Relaxed structures from a DFT study of O on C's site at the antiphase boundary on (110) in SiC (F-43m)

They can include metastable forms and reference structures, such as a clean host or a free molecule. Learned potentials proposed many of the starting structures, and made any amorphous part.

A guest at one site (C175OSi176), relaxed in r2SCAN:
352
Lattice="6.1609 -8.7129 0 6.1609 8.7129 0 0 0 34.0665" pbc="T T T"
Si 4.62 -6.328 0.672
Si 7.701 -6.328 0.672
C 6.16 -5.239 0.679
Si 1.54 -1.972 0.672
Si 4.62 -1.972 0.672
Si 7.701 -1.972 0.672
Si 10.781 -1.972 0.672
C 3.08 -0.882 0.679
C 6.16 -0.882 0.679
C 9.241 -0.882 0.679
Si 4.62 2.384 0.672
Si 7.701 2.384 0.672
C 3.08 3.474 0.679
C 6.16 3.474 0.679
C 9.241 3.474 0.679
C 6.16 7.831 0.679
Si 6.16 -8.504 2.223
Si 3.08 -4.148 2.223
Si 6.16 -4.148 2.223
Si 9.241 -4.148 2.223
C 4.62 -3.06 2.207
C 7.701 -3.06 2.207
Si 3.08 0.209 2.223
Si 6.16 0.209 2.223
Si 9.241 0.209 2.223
C 1.54 1.297 2.207
C 4.62 1.297 2.207
C 7.701 1.297 2.206
C 10.781 1.297 2.207
Si 6.16 4.565 2.223
C 4.62 5.653 2.206
C 7.701 5.653 2.207
Si 4.62 -6.328 3.74
Si 7.701 -6.328 3.742
Si 1.54 -1.971 3.74
Si 4.62 -1.971 3.741
Si 7.701 -1.971 3.74
Si 10.781 -1.971 3.74
Si 4.62 2.385 3.74
Si 7.701 2.385 3.74
C 6.16 -5.241 3.777
C 3.08 -0.884 3.777
C 6.16 -0.884 3.776
C 9.241 -0.884 3.776
C 3.08 3.472 3.776
C 6.16 3.472 3.776
C 9.241 3.472 3.776
C 6.16 7.829 3.776
Si 6.16 -8.501 5.329
Si 3.08 -4.144 5.329
Si 6.16 -4.144 5.33
Si 9.241 -4.144 5.329
C 4.62 -3.063 5.255
C 7.701 -3.063 5.254
Si 3.08 0.212 5.33
Si 6.16 0.212 5.329
Si 9.241 0.212 5.328
C 1.54 1.294 5.257
C 4.62 1.294 5.254
C 7.701 1.294 5.254
C 10.781 1.294 5.254
Si 6.16 4.569 5.328
C 4.62 5.65 5.254
C 7.701 5.651 5.254
Si 4.62 -6.338 6.78
Si 7.701 -6.338 6.782
Si 1.54 -1.981 6.78
Si 4.62 -1.982 6.78
Si 7.701 -1.982 6.779
Si 10.781 -1.982 6.779
Si 4.62 2.374 6.779
Si 7.7 2.375 6.779
C 6.16 -5.245 6.911
C 3.08 -0.887 6.911
C 6.16 -0.888 6.909
C 9.241 -0.888 6.909
C 3.08 3.468 6.91
C 6.16 3.469 6.908
C 9.241 3.468 6.909
C 6.16 7.826 6.91
C 6.161 -4.558 8.399
C 3.08 -0.2 8.399
C 6.16 -0.202 8.396
C 9.24 -0.202 8.396
C 3.079 4.155 8.396
C 6.16 4.155 8.395
C 9.241 4.156 8.396
C 6.16 8.513 8.397
Si 4.62 -3.464 8.528
Si 7.701 -3.464 8.527
Si 1.54 0.894 8.532
Si 4.621 0.892 8.527
Si 7.7 0.893 8.526
Si 10.78 0.892 8.526
Si 4.62 5.249 8.526
Si 7.7 5.25 8.526
Si 6.158 -5.659 9.979
Si 3.081 -1.301 9.977
Si 6.16 -1.302 9.977
Si 9.241 -1.303 9.975
Si 3.082 3.056 9.976
Si 6.16 3.056 9.975
Si 9.24 3.055 9.975
C 4.62 6.329 10.05
Si 6.159 7.412 9.975
C 4.62 -2.384 10.054
C 7.7 -2.385 10.054
C 1.54 1.975 10.063
C 4.621 1.973 10.051
C 7.7 1.973 10.051
C 10.78 1.973 10.051
C 7.701 6.331 10.052
C 6.159 -4.563 11.535
C 3.083 -0.203 11.533
C 6.159 -0.205 11.529
C 9.24 -0.207 11.527
C 3.079 4.149 11.529
C 6.16 4.152 11.526
C 9.241 4.151 11.529
C 6.161 8.511 11.528
Si 4.617 -3.474 11.567
Si 7.701 -3.478 11.569
Si 1.541 0.875 11.575
Si 4.623 0.883 11.564
Si 7.7 0.88 11.565
Si 10.778 0.88 11.561
Si 4.621 5.238 11.563
Si 7.7 5.237 11.565
Si 6.157 -5.655 13.078
C 4.621 -2.386 13.107
C 7.698 -2.387 13.098
Si 3.073 -1.293 13.081
Si 6.163 -1.295 13.08
Si 9.238 -1.299 13.078
C 1.538 1.974 13.13
C 4.619 1.973 13.101
C 7.7 1.969 13.096
C 10.78 1.968 13.099
Si 3.08 3.062 13.076
Si 6.167 3.062 13.076
Si 9.237 3.058 13.078
C 4.624 6.332 13.093
C 7.703 6.33 13.097
Si 6.162 7.413 13.07
C 6.176 -4.587 14.637
Si 4.62 -3.48 14.641
Si 7.7 -3.472 14.627
C 3.066 -0.187 14.643
C 6.158 -0.207 14.623
C 9.233 -0.21 14.622
Si 1.513 0.824 14.579
Si 4.623 0.88 14.632
Si 7.697 0.883 14.627
Si 10.766 0.872 14.628
C 9.245 4.147 14.624
C 3.081 4.173 14.591
C 6.173 4.152 14.615
Si 4.64 5.246 14.636
Si 7.707 5.238 14.625
C 6.149 8.499 14.625
Si 6.081 -5.635 16.167
C 4.621 -2.384 16.167
C 7.7 -2.389 16.167
Si 3.082 -1.298 16.167
Si 6.157 -1.291 16.167
Si 9.242 -1.292 16.167
O 1.333 1.82 16.167
C 4.653 1.951 16.167
C 7.707 1.971 16.167
C 10.775 1.957 16.167
Si 6.173 3.08 16.167
Si 9.238 3.062 16.167
Si 3.414 3.3 16.167
C 4.619 6.338 16.167
C 7.701 6.328 16.167
Si 6.152 7.411 16.167
C 6.176 -4.587 17.697
Si 4.62 -3.48 17.693
Si 7.7 -3.472 17.707
C 3.066 -0.187 17.692
C 6.158 -0.207 17.711
C 9.233 -0.21 17.713
Si 4.623 0.88 17.703
Si 7.697 0.883 17.707
Si 10.766 0.872 17.707
C 9.245 4.147 17.71
C 3.081 4.174 17.744
C 6.173 4.152 17.72
Si 4.64 5.246 17.699
Si 7.707 5.238 17.71
C 6.149 8.499 17.71
Si 1.513 0.824 17.756
C 4.621 -2.386 19.227
C 7.698 -2.387 19.236
C 1.538 1.974 19.205
C 4.619 1.973 19.233
C 7.7 1.969 19.239
C 10.78 1.968 19.236
C 4.624 6.332 19.241
C 7.703 6.33 19.237
Si 6.157 -5.655 19.256
Si 3.073 -1.293 19.253
Si 6.163 -1.295 19.255
Si 9.238 -1.299 19.256
Si 3.08 3.062 19.259
Si 6.167 3.062 19.258
Si 9.237 3.058 19.256
Si 6.162 7.413 19.265
C 6.159 -4.563 20.8
Si 4.617 -3.474 20.768
Si 7.701 -3.478 20.765
C 3.083 -0.203 20.801
C 6.159 -0.205 20.806
C 9.24 -0.207 20.807
Si 1.541 0.875 20.76
Si 4.623 0.883 20.771
Si 7.7 0.88 20.77
Si 10.778 0.88 20.773
C 3.079 4.149 20.806
C 6.16 4.152 20.808
C 9.241 4.151 20.806
Si 4.621 5.238 20.772
Si 7.7 5.237 20.77
C 6.161 8.511 20.807
C 4.62 -2.384 22.281
C 7.7 -2.385 22.281
C 1.54 1.975 22.271
C 4.621 1.974 22.283
C 7.7 1.973 22.284
C 10.78 1.973 22.283
C 4.62 6.329 22.285
C 7.701 6.331 22.283
Si 6.158 -5.658 22.356
Si 3.081 -1.301 22.357
Si 6.16 -1.302 22.358
Si 9.241 -1.303 22.359
Si 3.082 3.056 22.358
Si 6.16 3.056 22.36
Si 9.24 3.055 22.359
Si 6.159 7.412 22.36
Si 4.62 -3.464 23.807
Si 7.701 -3.464 23.808
Si 1.54 0.894 23.802
Si 4.621 0.892 23.808
Si 7.7 0.893 23.809
Si 10.78 0.892 23.808
Si 4.62 5.249 23.809
Si 7.7 5.25 23.809
C 6.161 -4.558 23.936
C 3.08 -0.2 23.936
C 6.16 -0.202 23.938
C 9.24 -0.202 23.939
C 3.079 4.155 23.938
C 6.16 4.156 23.94
C 9.241 4.156 23.939
C 6.16 8.513 23.938
C 6.16 -5.245 25.423
C 3.08 -0.887 25.423
C 6.16 -0.888 25.425
C 9.241 -0.888 25.426
C 3.08 3.468 25.425
C 6.16 3.469 25.426
C 9.241 3.469 25.425
C 6.16 7.826 25.425
Si 4.62 -6.338 25.555
Si 7.701 -6.338 25.552
Si 1.54 -1.981 25.555
Si 4.62 -1.982 25.554
Si 7.701 -1.982 25.555
Si 10.781 -1.982 25.556
Si 4.62 2.374 25.555
Si 7.7 2.375 25.556
Si 6.16 -8.501 27.005
Si 3.08 -4.144 27.006
Si 6.16 -4.144 27.005
Si 9.241 -4.144 27.006
Si 3.08 0.212 27.005
Si 6.16 0.212 27.006
Si 9.241 0.212 27.006
Si 6.16 4.569 27.006
C 4.62 -3.063 27.08
C 7.701 -3.063 27.08
C 1.54 1.294 27.078
C 4.62 1.294 27.08
C 7.701 1.294 27.081
C 10.781 1.294 27.08
C 4.62 5.65 27.081
C 7.701 5.651 27.08
Si 4.62 -6.328 28.594
Si 7.701 -6.328 28.593
C 6.16 -5.241 28.558
Si 1.54 -1.971 28.594
Si 4.62 -1.971 28.594
Si 7.701 -1.971 28.594
Si 10.781 -1.971 28.595
C 3.08 -0.884 28.558
C 6.16 -0.884 28.559
C 9.241 -0.884 28.559
Si 4.62 2.385 28.594
Si 7.701 2.385 28.595
C 3.08 3.472 28.558
C 6.16 3.472 28.559
C 9.241 3.472 28.559
C 6.16 7.829 28.558
Si 6.16 -8.504 30.111
Si 3.08 -4.148 30.111
Si 6.16 -4.148 30.111
Si 9.241 -4.148 30.111
C 4.62 -3.06 30.128
C 7.701 -3.06 30.128
Si 3.08 0.209 30.111
Si 6.16 0.209 30.112
Si 9.241 0.209 30.112
C 1.54 1.297 30.127
C 4.62 1.297 30.128
C 7.701 1.297 30.128
C 10.781 1.297 30.128
Si 6.16 4.565 30.112
C 4.62 5.653 30.128
C 7.701 5.653 30.128
Si 4.62 -6.328 31.663
Si 7.701 -6.328 31.662
C 6.16 -5.239 31.656
Si 1.54 -1.972 31.663
Si 4.62 -1.972 31.663
Si 7.701 -1.972 31.663
Si 10.781 -1.972 31.663
C 3.08 -0.882 31.656
C 6.16 -0.882 31.656
C 9.241 -0.882 31.656
Si 4.62 2.384 31.663
Si 7.701 2.384 31.663
C 3.08 3.474 31.656
C 6.16 3.474 31.656
C 9.241 3.474 31.656
C 6.16 7.831 31.656
Si 6.16 -8.505 33.201
Si 3.08 -4.149 33.201
Si 6.16 -4.149 33.201
Si 9.241 -4.149 33.201
C 4.62 -3.06 33.201
C 7.701 -3.06 33.201
Si 3.08 0.208 33.201
Si 6.16 0.208 33.201
Si 9.241 0.208 33.201
C 1.54 1.296 33.201
C 4.62 1.296 33.201
C 7.701 1.296 33.201
C 10.781 1.296 33.201
Si 6.16 4.564 33.201
C 4.62 5.653 33.201
C 7.701 5.653 33.201

A guest at one site (C175OSi176), relaxed in r2SCAN:
352
Lattice="6.1609 -8.7129 0 6.1609 8.7129 0 0 0 34.0665" pbc="T T T"
Si 4.619 -6.34 0.65
Si 7.702 -6.34 0.65
C 6.161 -5.253 0.627
Si 1.54 -1.981 0.662
Si 4.62 -1.977 0.654
Si 7.702 -1.977 0.654
Si 10.781 -1.981 0.662
C 3.081 -0.891 0.665
C 6.161 -0.889 0.669
C 9.241 -0.891 0.665
Si 4.621 2.376 0.664
Si 7.701 2.376 0.664
C 3.079 3.465 0.668
C 6.161 3.466 0.673
C 9.242 3.465 0.668
C 6.161 7.82 0.667
Si 6.161 -4.155 2.142
Si 6.161 -8.519 2.21
Si 3.08 -4.155 2.21
Si 9.241 -4.155 2.21
C 4.621 -3.066 2.186
C 7.7 -3.066 2.186
Si 3.085 0.194 2.21
Si 6.161 0.201 2.215
Si 9.236 0.194 2.21
C 1.544 1.277 2.184
C 4.621 1.288 2.2
C 7.701 1.288 2.2
C 10.778 1.277 2.184
Si 6.161 4.557 2.217
C 4.62 5.645 2.199
C 7.701 5.645 2.199
C 6.161 -5.257 3.646
Si 4.613 -6.345 3.704
Si 7.709 -6.345 3.704
Si 1.542 -1.982 3.735
Si 4.626 -1.98 3.726
Si 7.696 -1.98 3.726
Si 10.78 -1.982 3.735
Si 4.622 2.377 3.735
Si 7.699 2.377 3.735
C 3.085 -0.899 3.768
C 6.161 -0.89 3.771
C 9.236 -0.899 3.768
C 3.08 3.464 3.765
C 6.161 3.467 3.773
C 9.241 3.464 3.765
C 6.161 7.818 3.769
Si 6.161 -4.15 5.118
C 4.638 -3.094 5.246
C 7.683 -3.094 5.246
C 1.548 1.285 5.24
C 10.773 1.285 5.24
Si 6.161 -8.513 5.322
Si 3.082 -4.151 5.319
Si 9.239 -4.151 5.319
Si 3.089 0.195 5.325
Si 6.161 0.205 5.333
Si 9.232 0.195 5.325
C 4.619 1.29 5.252
C 7.702 1.29 5.252
Si 6.161 4.564 5.329
C 4.616 5.644 5.254
C 7.705 5.644 5.254
O 6.161 -5.433 6.289
Si 4.655 -6.327 6.745
Si 7.666 -6.327 6.745
Si 1.543 -1.984 6.786
Si 4.639 -2.015 6.804
Si 7.683 -2.015 6.804
Si 10.778 -1.984 6.786
Si 4.605 2.373 6.781
Si 7.716 2.373 6.781
C 3.088 -0.899 6.907
C 6.161 -0.892 6.906
C 9.234 -0.899 6.907
C 3.03 3.479 6.915
C 6.161 3.473 6.911
C 9.291 3.479 6.915
C 6.161 7.826 6.91
C 3.061 -0.169 8.379
C 6.161 -0.195 8.393
C 9.26 -0.169 8.379
C 3.071 4.16 8.401
C 6.161 4.16 8.398
C 9.25 4.16 8.401
C 6.161 8.513 8.402
Si 1.5 0.927 8.542
Si 4.618 0.9 8.53
Si 7.704 0.9 8.53
Si 10.821 0.927 8.542
Si 4.613 5.249 8.533
Si 7.708 5.249 8.533
Si 4.67 -3.499 8.575
Si 7.652 -3.499 8.575
C 6.161 -4.524 8.676
Si 3.073 -1.28 9.988
Si 6.161 -1.294 9.989
Si 9.248 -1.28 9.988
Si 3.074 3.058 9.987
Si 6.161 3.058 9.982
Si 9.248 3.058 9.987
Si 6.161 7.414 9.989
Si 6.161 -5.629 10.075
C 4.604 -2.352 10.066
C 7.717 -2.352 10.066
C 1.537 1.976 10.078
C 4.619 1.977 10.056
C 7.702 1.977 10.056
C 10.784 1.976 10.078
C 4.62 6.337 10.054
C 7.701 6.337 10.054
C 3.076 -0.195 11.546
C 6.161 -0.195 11.541
C 9.245 -0.195 11.546
C 3.077 4.159 11.537
C 6.161 4.158 11.533
C 9.244 4.159 11.537
C 6.161 8.511 11.541
C 6.161 -4.553 11.628
Si 4.625 -3.46 11.584
Si 7.696 -3.46 11.584
Si 1.54 0.887 11.585
Si 4.619 0.888 11.575
Si 7.702 0.888 11.575
Si 10.781 0.887 11.585
Si 4.617 5.244 11.571
Si 7.704 5.244 11.571
Si 6.161 -5.642 13.136
C 4.619 -2.374 13.118
C 7.702 -2.374 13.118
Si 3.081 -1.291 13.095
Si 6.161 -1.289 13.094
Si 9.241 -1.291 13.095
C 1.538 1.977 13.119
C 4.619 1.979 13.106
C 7.702 1.979 13.106
C 10.783 1.977 13.119
Si 3.077 3.066 13.091
Si 6.161 3.065 13.088
Si 9.245 3.066 13.091
C 4.62 6.332 13.106
C 7.701 6.332 13.106
Si 6.161 7.419 13.092
Si 4.622 -3.466 14.649
Si 7.699 -3.466 14.649
C 3.08 -0.2 14.639
C 6.161 -0.198 14.637
C 9.242 -0.2 14.639
Si 1.54 0.888 14.647
Si 4.62 0.89 14.641
Si 7.702 0.89 14.641
Si 10.781 0.887 14.647
C 3.079 4.156 14.636
C 6.161 4.156 14.633
C 9.242 4.156 14.636
Si 4.619 5.244 14.64
Si 7.702 5.244 14.64
C 6.161 8.51 14.637
C 6.161 -4.555 14.671
Si 6.161 -5.648 16.196
C 4.62 -2.378 16.184
C 7.701 -2.378 16.184
Si 3.08 -1.291 16.18
Si 6.161 -1.29 16.179
Si 9.241 -1.291 16.18
C 1.539 1.976 16.184
C 4.62 1.977 16.178
C 7.701 1.977 16.178
C 10.782 1.976 16.184
Si 3.079 3.065 16.178
Si 6.161 3.065 16.176
Si 9.242 3.065 16.178
C 4.62 6.332 16.178
C 7.701 6.332 16.178
Si 6.161 7.42 16.178
C 6.161 -4.558 17.734
Si 4.621 -3.469 17.717
Si 7.7 -3.469 17.717
C 3.08 -0.202 17.723
C 6.161 -0.201 17.723
C 9.241 -0.202 17.723
Si 1.54 0.886 17.716
Si 4.62 0.888 17.713
Si 7.701 0.888 17.713
Si 10.781 0.886 17.716
C 3.08 4.155 17.722
C 6.161 4.154 17.72
C 9.242 4.155 17.722
Si 4.62 5.243 17.713
Si 7.701 5.243 17.713
C 6.161 8.51 17.722
C 1.54 1.974 19.25
C 4.62 1.975 19.247
C 7.701 1.975 19.247
C 10.782 1.974 19.25
C 4.62 6.331 19.247
C 7.701 6.331 19.247
Si 6.161 -5.651 19.269
C 4.62 -2.381 19.25
C 7.701 -2.381 19.25
Si 3.08 -1.294 19.264
Si 6.161 -1.294 19.263
Si 9.241 -1.294 19.264
Si 3.08 3.062 19.263
Si 6.161 3.062 19.262
Si 9.242 3.062 19.263
Si 6.161 7.418 19.263
C 6.161 -4.558 20.819
Si 4.621 -3.472 20.779
Si 7.701 -3.472 20.779
C 3.08 -0.202 20.816
C 6.161 -0.201 20.815
C 9.241 -0.202 20.816
Si 1.54 0.884 20.779
Si 4.62 0.885 20.777
Si 7.701 0.885 20.777
Si 10.781 0.884 20.779
C 3.08 4.155 20.815
C 6.161 4.154 20.814
C 9.241 4.155 20.815
Si 4.62 5.241 20.777
Si 7.701 5.241 20.777
C 6.161 8.51 20.815
C 4.62 -2.38 22.292
C 7.701 -2.38 22.292
C 1.54 1.975 22.292
C 4.62 1.976 22.291
C 7.701 1.976 22.291
C 10.781 1.975 22.292
C 4.62 6.332 22.291
C 7.701 6.332 22.291
Si 6.161 -5.656 22.365
Si 3.08 -1.3 22.364
Si 6.161 -1.299 22.364
Si 9.241 -1.3 22.364
Si 3.08 3.057 22.364
Si 6.161 3.057 22.363
Si 9.241 3.057 22.364
Si 6.161 7.413 22.363
Si 4.621 -3.464 23.812
Si 7.701 -3.464 23.812
Si 1.54 0.892 23.812
Si 4.62 0.892 23.812
Si 7.701 0.892 23.812
Si 10.781 0.892 23.812
Si 4.62 5.249 23.812
Si 7.701 5.249 23.812
C 6.161 -4.557 23.944
C 3.08 -0.201 23.943
C 6.161 -0.2 23.943
C 9.241 -0.201 23.943
C 3.08 4.156 23.943
C 6.161 4.156 23.943
C 9.241 4.156 23.943
C 6.161 8.512 23.943
C 6.161 -5.246 25.426
C 3.08 -0.89 25.427
C 6.161 -0.89 25.427
C 9.241 -0.89 25.427
C 3.08 3.466 25.427
C 6.161 3.466 25.427
C 9.241 3.466 25.427
C 6.161 7.822 25.427
Si 4.62 -6.34 25.556
Si 7.701 -6.34 25.556
Si 1.54 -1.984 25.556
Si 4.62 -1.983 25.556
Si 7.701 -1.983 25.556
Si 10.781 -1.984 25.556
Si 4.62 2.373 25.556
Si 7.701 2.373 25.556
Si 6.161 -8.505 27.004
Si 3.08 -4.148 27.004
Si 6.161 -4.148 27.002
Si 9.241 -4.148 27.004
Si 3.08 0.209 27.004
Si 6.161 0.209 27.004
Si 9.241 0.209 27.004
Si 6.161 4.565 27.005
C 4.621 -3.067 27.079
C 7.701 -3.067 27.079
C 1.54 1.289 27.079
C 4.62 1.29 27.08
C 7.701 1.29 27.08
C 10.781 1.289 27.079
C 4.62 5.646 27.08
C 7.701 5.646 27.08
Si 4.621 -6.332 28.588
Si 7.701 -6.332 28.588
C 6.161 -5.246 28.55
Si 1.54 -1.976 28.591
Si 4.62 -1.975 28.589
Si 7.701 -1.975 28.589
Si 10.781 -1.976 28.591
C 3.08 -0.889 28.555
C 6.161 -0.889 28.555
C 9.241 -0.889 28.555
Si 4.62 2.381 28.591
Si 7.701 2.381 28.591
C 3.08 3.467 28.555
C 6.161 3.467 28.557
C 9.241 3.467 28.555
C 6.161 7.823 28.555
Si 6.161 -8.511 30.104
Si 3.081 -4.153 30.105
Si 6.161 -4.153 30.097
Si 9.241 -4.153 30.105
C 4.621 -3.066 30.12
C 7.701 -3.066 30.12
Si 3.08 0.203 30.104
Si 6.161 0.204 30.105
Si 9.241 0.203 30.104
C 1.54 1.289 30.12
C 4.62 1.291 30.124
C 7.701 1.291 30.124
C 10.781 1.289 30.12
Si 6.161 4.559 30.107
C 4.62 5.647 30.123
C 7.701 5.647 30.123
Si 4.62 -6.336 31.649
Si 7.701 -6.336 31.649
C 6.161 -5.247 31.634
C 3.08 -0.89 31.647
C 6.161 -0.888 31.649
C 9.241 -0.89 31.647
C 3.08 3.467 31.648
C 9.242 3.467 31.648
C 6.161 7.822 31.648
Si 1.54 -1.979 31.655
Si 4.62 -1.978 31.651
Si 7.701 -1.978 31.651
Si 10.781 -1.979 31.655
Si 4.62 2.378 31.656
Si 7.701 2.378 31.656
C 6.161 3.467 31.651
Si 6.161 -8.515 33.189
Si 3.081 -4.156 33.19
Si 6.161 -4.157 33.167
Si 9.24 -4.156 33.19
C 4.621 -3.067 33.186
C 7.7 -3.067 33.186
Si 3.081 0.2 33.188
Si 6.161 0.202 33.191
Si 9.241 0.2 33.188
C 1.541 1.286 33.185
C 4.62 1.29 33.193
C 7.701 1.29 33.193
C 10.781 1.286 33.185
Si 6.161 4.556 33.194
C 4.62 5.644 33.193
C 7.701 5.644 33.193
